Relaxed structures from a DFT study of SiH4 adsorbed on hydroxylated β-Ga2O3(010), with 5.8 terminal OH and 5.8 bridging OH per nm²

They can include metastable forms and reference structures, such as a clean host or a free molecule. Learned potentials proposed many of the starting structures, and made any amorphous part.

A slab (Ga48H36O88Si), relaxed in r2SCAN+rVV10 with the first 64 atoms held:
173
Lattice="11.595 0 0 -2.9132 11.8541 0 0 0 29" pbc="T T F"
H 0.086 2.013 5
H 5.877 2.017 5.003
H 3.481 5.823 5.08
H 9.279 5.826 5.08
H 0.776 6.104 5.14
H 6.575 6.106 5.142
H 3.143 9.469 5.338
H 8.938 9.467 5.337
O 2.661 6.245 5.365
O 8.458 6.245 5.366
O -0.102 5.953 5.536
O 5.697 5.956 5.538
O 2.764 10.25 5.752
O 8.56 10.249 5.751
O -0.211 1.915 5.909
O 5.583 1.913 5.912
H -0.789 7.461 6.334
H 5.008 7.463 6.335
H 4.661 0.448 6.402
H 10.461 0.448 6.402
H -1.98 11.414 6.382
H 3.818 11.414 6.382
H 4.384 3.201 6.571
H 10.173 3.206 6.567
Ga 0.117 4.928 7.009
Ga 5.914 4.929 7.009
Ga 2.827 6.977 6.999
Ga 8.624 6.977 7
O 1.466 0.061 7.066
O 7.263 0.061 7.067
O -1.32 7.886 7.054
O 4.476 7.888 7.054
O 1.3 11.826 7.138
O 7.098 11.827 7.137
O 1.547 3.789 7.156
O 7.344 3.789 7.156
O 4.306 3.982 7.152
O 10.102 3.982 7.155
O 1.374 8.075 7.207
O 7.172 8.075 7.207
Ga 1.709 9.922 7.244
Ga 7.506 9.922 7.244
Ga 1.116 1.959 7.26
Ga 6.912 1.959 7.261
Ga 2.921 4.041 8.534
Ga 8.717 4.042 8.535
Ga 4.236 1.048 8.644
Ga 10.034 1.049 8.644
O 2.686 2.036 8.598
O 8.483 2.036 8.598
O 0.06 5.902 8.586
O 5.857 5.903 8.587
O 2.857 5.961 8.554
O 8.654 5.961 8.554
Ga -0.029 7.827 8.558
Ga 5.768 7.827 8.558
O 0.17 9.835 8.603
O 5.967 9.835 8.604
Ga -1.381 10.825 8.586
Ga 4.416 10.825 8.587
O 2.834 9.941 8.747
O 8.632 9.941 8.747
O 0.025 1.931 8.768
O 5.823 1.93 8.769
O 4.149 3.978 10.049
O 9.947 3.979 10.049
O -1.293 7.878 10.04
O 4.504 7.881 10.039
O 1.542 3.847 10.134
O 7.338 3.848 10.133
Ga -0.035 4.838 10.069
Ga 5.761 4.838 10.069
Ga 2.898 7.002 10.073
Ga 8.694 7.002 10.073
O 1.33 8.013 10.139
O 7.128 8.015 10.139
O 4.275 0.047 10.188
O 10.073 0.05 10.188
Ga 1.329 1.869 10.219
Ga 7.128 1.868 10.22
Ga 1.549 9.991 10.213
Ga 7.347 9.994 10.212
O -1.401 11.814 10.157
O 4.395 11.814 10.158
Ga 2.985 4.043 11.566
Ga 8.78 4.043 11.562
O 0.048 5.9 11.572
O 5.843 5.902 11.569
O 2.814 5.96 11.592
O 8.61 5.96 11.592
Ga -0.127 7.817 11.565
Ga 5.671 7.82 11.564
O 0.09 9.797 11.648
O 5.888 9.802 11.646
Ga 4.354 1.063 11.731
Ga 10.151 1.066 11.733
O 0.173 1.923 11.741
O 5.969 1.924 11.742
O 2.776 2.059 11.66
O 8.573 2.061 11.659
O 2.707 9.938 11.746
O 8.505 9.942 11.745
Ga -1.477 10.813 11.713
Ga 4.318 10.812 11.713
O 4.284 4.008 13.01
O 10.084 4.01 13.005
O -1.414 7.843 13.02
O 4.383 7.851 13.017
Ga 0.08 4.888 13.09
Ga 5.871 4.894 13.089
Ga 2.802 6.958 13.136
Ga 8.594 6.96 13.135
O 4.263 0.026 13.248
O 1.637 3.909 13.174
O 7.429 3.911 13.172
O 1.244 7.941 13.165
O 7.041 7.948 13.157
Ga 1.443 9.955 13.231
Ga 7.239 9.96 13.229
O 10.061 0.033 13.253
Ga 1.416 1.895 13.254
Ga 7.203 1.895 13.259
O -1.437 11.827 13.264
O 4.359 11.826 13.264
Ga 3.201 3.995 14.534
Ga 8.994 3.996 14.514
Ga -0.298 7.847 14.53
Ga 5.498 7.853 14.528
O 0.011 1.978 14.622
O 5.82 1.959 14.646
O 2.784 2.157 14.638
O 8.575 2.163 14.631
O 0.103 5.945 14.615
O 5.908 5.961 14.606
O 0.04 9.694 14.584
O 5.84 9.698 14.585
O 2.868 5.895 14.675
O 8.65 5.894 14.675
O 2.738 9.891 14.742
O 8.536 9.886 14.737
Ga 4.213 1.016 14.814
Ga 10.003 1.027 14.818
Ga -1.408 10.797 14.807
Ga 4.39 10.8 14.808
H -0.023 2.741 15.223
H 5.723 2.764 15.194
H -0.359 5.472 15.345
H 5.463 5.471 15.337
H 3.395 6.404 15.36
H 9.182 6.398 15.358
H 2.204 10.305 15.462
H 8.002 10.298 15.457
O 4.576 4.041 15.843
O 10.281 4.048 15.901
O -1.348 7.518 16.026
O 4.445 7.525 16.023
O 10.241 0.005 16.288
H 1.586 4.11 16.344
O 1.511 11.846 16.286
H -1.729 8.3 16.435
H 4.055 8.306 16.427
O -1.262 11.533 16.442
O 4.562 11.531 16.442
H 0.807 0.05 16.729
H 6.659 0.107 16.725
H 0.636 11.69 16.683
H 6.453 11.698 16.687
H 4.3 3.934 16.757
H 9.928 4.049 16.795
H 0.561 2.249 17.52
Si 1.44 3.428 17.659
H 2.787 3.019 18.127
H 0.856 4.405 18.606

A slab (Ga48H36O88Si), relaxed in r2SCAN+rVV10 with the first 64 atoms held:
173
Lattice="11.595 0 0 -2.9132 11.8541 0 0 0 29" pbc="T T F"
H 0.086 2.013 5
H 5.877 2.017 5.003
H 3.481 5.823 5.08
H 9.279 5.826 5.08
H 0.776 6.104 5.14
H 6.575 6.106 5.142
H 3.143 9.469 5.338
H 8.938 9.467 5.337
O 2.661 6.245 5.365
O 8.458 6.245 5.366
O -0.102 5.953 5.536
O 5.697 5.956 5.538
O 2.764 10.25 5.752
O 8.56 10.249 5.751
O -0.211 1.915 5.909
O 5.583 1.913 5.912
H -0.789 7.461 6.334
H 5.008 7.463 6.335
H 4.661 0.448 6.402
H 10.461 0.448 6.402
H -1.98 11.414 6.382
H 3.818 11.414 6.382
H 4.384 3.201 6.571
H 10.173 3.206 6.567
Ga 0.117 4.928 7.009
Ga 5.914 4.929 7.009
Ga 2.827 6.977 6.999
Ga 8.624 6.977 7
O 1.466 0.061 7.066
O 7.263 0.061 7.067
O -1.32 7.886 7.054
O 4.476 7.888 7.054
O 1.3 11.826 7.138
O 7.098 11.827 7.137
O 1.547 3.789 7.156
O 7.344 3.789 7.156
O 4.306 3.982 7.152
O 10.102 3.982 7.155
O 1.374 8.075 7.207
O 7.172 8.075 7.207
Ga 1.709 9.922 7.244
Ga 7.506 9.922 7.244
Ga 1.116 1.959 7.26
Ga 6.912 1.959 7.261
Ga 2.921 4.041 8.534
Ga 8.717 4.042 8.535
Ga 4.236 1.048 8.644
Ga 10.034 1.049 8.644
O 2.686 2.036 8.598
O 8.483 2.036 8.598
O 0.06 5.902 8.586
O 5.857 5.903 8.587
O 2.857 5.961 8.554
O 8.654 5.961 8.554
Ga -0.029 7.827 8.558
Ga 5.768 7.827 8.558
O 0.17 9.835 8.603
O 5.967 9.835 8.604
Ga -1.381 10.825 8.586
Ga 4.416 10.825 8.587
O 2.834 9.941 8.747
O 8.632 9.941 8.747
O 0.025 1.931 8.768
O 5.823 1.93 8.769
O 4.15 3.979 10.049
O 9.947 3.979 10.048
O -1.294 7.879 10.039
O 4.504 7.88 10.04
O 1.542 3.847 10.134
O 7.339 3.848 10.133
Ga -0.035 4.837 10.068
Ga 5.761 4.838 10.069
Ga 2.898 7.002 10.073
Ga 8.694 7.002 10.073
O 1.33 8.012 10.139
O 7.128 8.015 10.139
O 4.276 0.047 10.188
O 10.073 0.05 10.189
Ga 1.33 1.869 10.219
Ga 7.128 1.868 10.22
Ga 1.55 9.991 10.213
Ga 7.347 9.993 10.213
O -1.401 11.814 10.157
O 4.395 11.813 10.158
Ga 2.986 4.043 11.567
Ga 8.779 4.042 11.562
O 0.047 5.9 11.57
O 5.845 5.902 11.569
O 2.813 5.96 11.593
O 8.611 5.96 11.592
Ga -0.127 7.817 11.563
Ga 5.671 7.82 11.565
O 0.092 9.797 11.646
O 5.888 9.802 11.648
Ga 4.354 1.064 11.731
Ga 10.151 1.066 11.733
O 0.174 1.924 11.743
O 5.969 1.925 11.743
O 2.777 2.06 11.657
O 8.573 2.06 11.659
O 2.708 9.936 11.745
O 8.504 9.942 11.746
Ga -1.477 10.811 11.712
Ga 4.319 10.812 11.714
O 4.284 4.014 13.011
O 10.085 4.005 13.005
O -1.416 7.848 13.017
O 4.383 7.847 13.019
Ga 0.08 4.884 13.086
Ga 5.874 4.894 13.089
Ga 2.8 6.956 13.138
Ga 8.595 6.961 13.134
O 4.268 0.026 13.248
O 1.638 3.91 13.173
O 7.431 3.911 13.172
O 1.244 7.941 13.165
O 7.042 7.948 13.159
Ga 1.444 9.955 13.231
Ga 7.24 9.961 13.231
O 10.063 0.035 13.255
Ga 1.419 1.893 13.253
Ga 7.205 1.895 13.259
O -1.434 11.825 13.262
O 4.361 11.826 13.264
Ga 3.2 3.995 14.535
Ga 8.998 3.995 14.515
Ga -0.298 7.851 14.526
Ga 5.5 7.851 14.529
O 0.023 1.97 14.634
O 5.823 1.96 14.646
O 2.793 2.155 14.62
O 8.577 2.164 14.632
O 0.092 5.947 14.607
O 5.91 5.958 14.608
O 0.041 9.697 14.583
O 5.839 9.696 14.586
O 2.862 5.898 14.684
O 8.653 5.894 14.673
O 2.739 9.889 14.742
O 8.537 9.89 14.739
Ga 4.216 1.016 14.814
Ga 10.007 1.029 14.821
Ga -1.407 10.801 14.808
Ga 4.391 10.799 14.809
H 5.74 2.753 15.211
H 0.015 2.719 15.252
H -0.379 5.481 15.334
H 5.457 5.463 15.333
H 3.404 6.411 15.357
H 9.182 6.397 15.358
H 2.205 10.306 15.46
H 8.004 10.304 15.459
O 4.566 4.04 15.851
O 10.277 4.051 15.909
O -1.344 7.522 16.026
O 4.444 7.52 16.023
O 10.237 0.004 16.288
H 1.593 3.869 16.307
O 1.517 11.841 16.282
H -1.724 8.304 16.435
H 4.048 8.3 16.421
O -1.252 11.534 16.442
O 4.56 11.531 16.442
H 0.827 0.072 16.731
H 6.654 0.1 16.727
H 0.641 11.688 16.68
H 6.449 11.698 16.686
H 4.278 4.024 16.768
H 9.916 4.009 16.799
H 0.781 5.836 17.479
Si 1.366 4.49 17.64
H 2.686 4.583 18.316
H 0.475 3.6 18.419

A slab (Ga48H36O88Si), relaxed in r2SCAN+rVV10 with the first 64 atoms held:
173
Lattice="11.595 0 0 -2.9132 11.8541 0 0 0 29" pbc="T T F"
H 0.086 2.013 5
H 5.877 2.017 5.003
H 3.481 5.823 5.08
H 9.279 5.826 5.08
H 0.776 6.104 5.14
H 6.575 6.106 5.142
H 3.143 9.469 5.338
H 8.938 9.467 5.337
O 2.661 6.245 5.365
O 8.458 6.245 5.366
O -0.102 5.953 5.536
O 5.697 5.956 5.538
O 2.764 10.25 5.752
O 8.56 10.249 5.751
O -0.211 1.915 5.909
O 5.583 1.913 5.912
H -0.789 7.461 6.334
H 5.008 7.463 6.335
H 4.661 0.448 6.402
H 10.461 0.448 6.402
H -1.98 11.414 6.382
H 3.818 11.414 6.382
H 4.384 3.201 6.571
H 10.173 3.206 6.567
Ga 0.117 4.928 7.009
Ga 5.914 4.929 7.009
Ga 2.827 6.977 6.999
Ga 8.624 6.977 7
O 1.466 0.061 7.066
O 7.263 0.061 7.067
O -1.32 7.886 7.054
O 4.476 7.888 7.054
O 1.3 11.826 7.138
O 7.098 11.827 7.137
O 1.547 3.789 7.156
O 7.344 3.789 7.156
O 4.306 3.982 7.152
O 10.102 3.982 7.155
O 1.374 8.075 7.207
O 7.172 8.075 7.207
Ga 1.709 9.922 7.244
Ga 7.506 9.922 7.244
Ga 1.116 1.959 7.26
Ga 6.912 1.959 7.261
Ga 2.921 4.041 8.534
Ga 8.717 4.042 8.535
Ga 4.236 1.048 8.644
Ga 10.034 1.049 8.644
O 2.686 2.036 8.598
O 8.483 2.036 8.598
O 0.06 5.902 8.586
O 5.857 5.903 8.587
O 2.857 5.961 8.554
O 8.654 5.961 8.554
Ga -0.029 7.827 8.558
Ga 5.768 7.827 8.558
O 0.17 9.835 8.603
O 5.967 9.835 8.604
Ga -1.381 10.825 8.586
Ga 4.416 10.825 8.587
O 2.834 9.941 8.747
O 8.632 9.941 8.747
O 0.025 1.931 8.768
O 5.823 1.93 8.769
O 4.149 3.978 10.049
O 9.947 3.979 10.049
O -1.293 7.879 10.04
O 4.504 7.881 10.039
O 1.542 3.847 10.134
O 7.338 3.848 10.133
Ga -0.035 4.838 10.069
Ga 5.761 4.838 10.069
Ga 2.898 7.002 10.073
Ga 8.694 7.002 10.073
O 1.33 8.013 10.139
O 7.128 8.015 10.139
O 4.275 0.047 10.188
O 10.073 0.05 10.189
Ga 1.329 1.869 10.219
Ga 7.128 1.869 10.22
Ga 1.549 9.991 10.213
Ga 7.347 9.994 10.212
O -1.4 11.814 10.157
O 4.395 11.814 10.158
Ga 2.985 4.043 11.566
Ga 8.779 4.043 11.562
O 0.048 5.9 11.571
O 5.843 5.902 11.569
O 2.814 5.96 11.592
O 8.61 5.96 11.592
Ga -0.127 7.817 11.565
Ga 5.671 7.82 11.564
O 0.09 9.797 11.648
O 5.888 9.802 11.646
Ga 4.354 1.063 11.731
Ga 10.15 1.066 11.733
O 0.173 1.923 11.741
O 5.969 1.924 11.742
O 2.776 2.059 11.66
O 8.572 2.061 11.659
O 2.707 9.938 11.746
O 8.505 9.942 11.745
Ga -1.477 10.812 11.712
Ga 4.318 10.812 11.713
O 4.284 4.008 13.011
O 10.083 4.01 13.005
O -1.414 7.843 13.02
O 4.383 7.851 13.017
Ga 0.08 4.887 13.089
Ga 5.871 4.894 13.089
Ga 2.802 6.958 13.136
Ga 8.594 6.96 13.135
O 4.263 0.027 13.248
O 1.637 3.909 13.173
O 7.428 3.912 13.172
O 1.244 7.941 13.165
O 7.041 7.948 13.157
Ga 1.443 9.955 13.231
Ga 7.239 9.96 13.229
O 10.061 0.034 13.254
Ga 1.416 1.895 13.253
Ga 7.203 1.895 13.26
O -1.436 11.826 13.264
O 4.358 11.826 13.264
Ga 3.199 3.996 14.534
Ga 8.995 3.997 14.515
Ga -0.297 7.846 14.529
Ga 5.498 7.853 14.528
O 0.011 1.977 14.62
O 5.819 1.96 14.646
O 2.784 2.157 14.637
O 8.574 2.164 14.631
O 0.102 5.944 14.614
O 5.908 5.961 14.606
O 0.041 9.693 14.584
O 5.839 9.698 14.585
O 2.867 5.896 14.675
O 8.65 5.895 14.675
O 2.738 9.892 14.742
O 8.536 9.885 14.736
Ga 4.212 1.016 14.814
Ga 10.002 1.028 14.819
Ga -1.408 10.796 14.807
Ga 4.39 10.8 14.809
H -0.013 2.735 15.228
H 5.725 2.762 15.197
H -0.362 5.47 15.342
H 5.46 5.47 15.336
H 3.396 6.405 15.359
H 9.183 6.399 15.357
H 2.204 10.305 15.462
H 8.002 10.297 15.456
O 4.572 4.042 15.844
O 10.279 4.049 15.904
O -1.346 7.517 16.026
O 4.446 7.524 16.024
O 10.241 0.004 16.288
H 1.578 4.11 16.332
O 1.51 11.845 16.285
H -1.727 8.299 16.436
H 4.057 8.305 16.428
O -1.262 11.531 16.442
O 4.562 11.532 16.441
H 0.807 0.046 16.731
H 6.66 0.109 16.725
H 0.635 11.689 16.682
H 6.454 11.697 16.687
H 4.295 3.947 16.759
H 9.922 4.082 16.796
H 0.577 2.244 17.521
Si 1.422 3.447 17.656
H 2.771 3.079 18.154
H 0.798 4.426 18.575

A slab (Ga48H36O88Si), relaxed in r2SCAN+rVV10 with the first 64 atoms held:
173
Lattice="11.595 0 0 -2.9132 11.8541 0 0 0 29" pbc="T T F"
H 0.086 2.013 5
H 5.877 2.017 5.003
H 3.481 5.823 5.08
H 9.279 5.826 5.08
H 0.776 6.104 5.14
H 6.575 6.106 5.142
H 3.143 9.469 5.338
H 8.938 9.467 5.337
O 2.661 6.245 5.365
O 8.458 6.245 5.366
O -0.102 5.953 5.536
O 5.697 5.956 5.538
O 2.764 10.25 5.752
O 8.56 10.249 5.751
O -0.211 1.915 5.909
O 5.583 1.913 5.912
H -0.789 7.461 6.334
H 5.008 7.463 6.335
H 4.661 0.448 6.402
H 10.461 0.448 6.402
H -1.98 11.414 6.382
H 3.818 11.414 6.382
H 4.384 3.201 6.571
H 10.173 3.206 6.567
Ga 0.117 4.928 7.009
Ga 5.914 4.929 7.009
Ga 2.827 6.977 6.999
Ga 8.624 6.977 7
O 1.466 0.061 7.066
O 7.263 0.061 7.067
O -1.32 7.886 7.054
O 4.476 7.888 7.054
O 1.3 11.826 7.138
O 7.098 11.827 7.137
O 1.547 3.789 7.156
O 7.344 3.789 7.156
O 4.306 3.982 7.152
O 10.102 3.982 7.155
O 1.374 8.075 7.207
O 7.172 8.075 7.207
Ga 1.709 9.922 7.244
Ga 7.506 9.922 7.244
Ga 1.116 1.959 7.26
Ga 6.912 1.959 7.261
Ga 2.921 4.041 8.534
Ga 8.717 4.042 8.535
Ga 4.236 1.048 8.644
Ga 10.034 1.049 8.644
O 2.686 2.036 8.598
O 8.483 2.036 8.598
O 0.06 5.902 8.586
O 5.857 5.903 8.587
O 2.857 5.961 8.554
O 8.654 5.961 8.554
Ga -0.029 7.827 8.558
Ga 5.768 7.827 8.558
O 0.17 9.835 8.603
O 5.967 9.835 8.604
Ga -1.381 10.825 8.586
Ga 4.416 10.825 8.587
O 2.834 9.941 8.747
O 8.632 9.941 8.747
O 0.025 1.931 8.768
O 5.823 1.93 8.769
O -1.3 7.881 10.045
O 4.484 7.906 10.043
O 4.155 3.984 10.061
O 9.944 3.987 10.066
Ga -0.038 4.852 10.083
Ga 5.765 4.856 10.083
Ga 2.883 7.002 10.067
Ga 8.688 7 10.074
O 4.277 0.043 10.198
O 10.072 0.03 10.192
Ga 1.32 1.881 10.21
Ga 7.121 1.86 10.216
O 7.332 3.841 10.164
O 1.54 3.854 10.152
O 1.323 8.019 10.158
O 7.112 8.015 10.173
Ga 1.568 9.99 10.215
Ga 7.353 9.982 10.178
O -1.396 11.83 10.15
O 4.408 11.799 10.182
Ga 2.981 4.047 11.56
Ga 8.782 4.036 11.573
O 0.045 5.916 11.601
O 5.826 5.934 11.61
O 2.834 5.972 11.606
O 8.581 5.967 11.612
Ga -0.146 7.829 11.564
Ga 5.616 7.842 11.559
Ga 10.149 1.037 11.729
Ga 4.345 1.053 11.742
O 8.576 2.036 11.699
O 2.767 2.056 11.681
O 0.109 9.803 11.683
O 5.924 9.794 11.744
O 8.57 9.914 11.685
Ga -1.433 10.839 11.697
Ga 4.333 10.807 11.748
O 0.156 1.917 11.755
O 5.981 1.876 11.77
O 2.717 9.941 11.783
O 4.268 3.967 13.024
O 10.073 4.021 13.049
O -1.442 7.857 13.041
Ga 0.064 4.922 13.133
Ga 5.854 4.853 13.086
Ga 2.781 6.965 13.143
O 4.371 7.912 13.082
Ga 1.42 1.916 13.231
O 1.608 3.908 13.197
O 7.422 3.9 13.179
Ga 8.569 6.951 13.15
O 1.232 7.964 13.212
Ga 7.423 9.933 13.157
O 4.281 0.027 13.29
Ga 7.205 1.888 13.259
Ga 1.444 9.957 13.252
O -1.456 11.845 13.264
O 7.181 11.825 13.31
O 7.033 8.025 13.381
O 4.423 11.777 13.356
Ga 3.164 3.983 14.53
Ga 8.954 4.013 14.539
Ga -0.32 7.886 14.533
Ga 5.455 7.703 14.571
Ga 10.034 1.125 14.732
O 5.844 1.945 14.698
O 0.069 1.98 14.729
O 2.753 2.142 14.684
O 8.552 2.169 14.657
O 2.8 5.861 14.664
O 5.858 5.854 14.669
O 8.586 5.889 14.704
O 0.043 5.995 14.686
O 0.063 9.726 14.665
O 8.585 9.927 14.737
Ga 4.214 1.04 14.838
Ga -1.367 10.871 14.829
O 2.724 9.898 14.886
Ga 4.316 10.856 14.932
H -0.08 2.825 15.211
H 8.771 9.062 15.171
H 5.788 2.742 15.258
O 5.736 9.6 15.305
H 5.361 5.325 15.359
H -0.415 5.489 15.399
H 3.326 6.366 15.364
H 9.059 6.399 15.408
H 2.144 10.354 15.551
O 4.49 4.033 15.907
O 10.299 4.055 15.897
O -1.663 7.818 15.892
O 4.239 7.484 16.01
H 3.62 8.228 16.024
H 1.443 0.86 16.209
O 4.445 0.028 16.336
O -1.366 11.772 16.404
O 4.567 11.735 16.532
O 9.833 0.645 16.573
H 8.814 0.363 16.686
H 0.652 11.719 16.721
H 6.714 0.416 16.782
H 10.025 3.784 16.779
H 4.168 4.073 16.812
H 6.874 7.879 16.773
H -1.392 8.071 16.779
Si 6.233 9.215 16.877
H 7.505 11.794 16.898
H 7.32 10.123 17.323
H 5.16 9.257 17.881
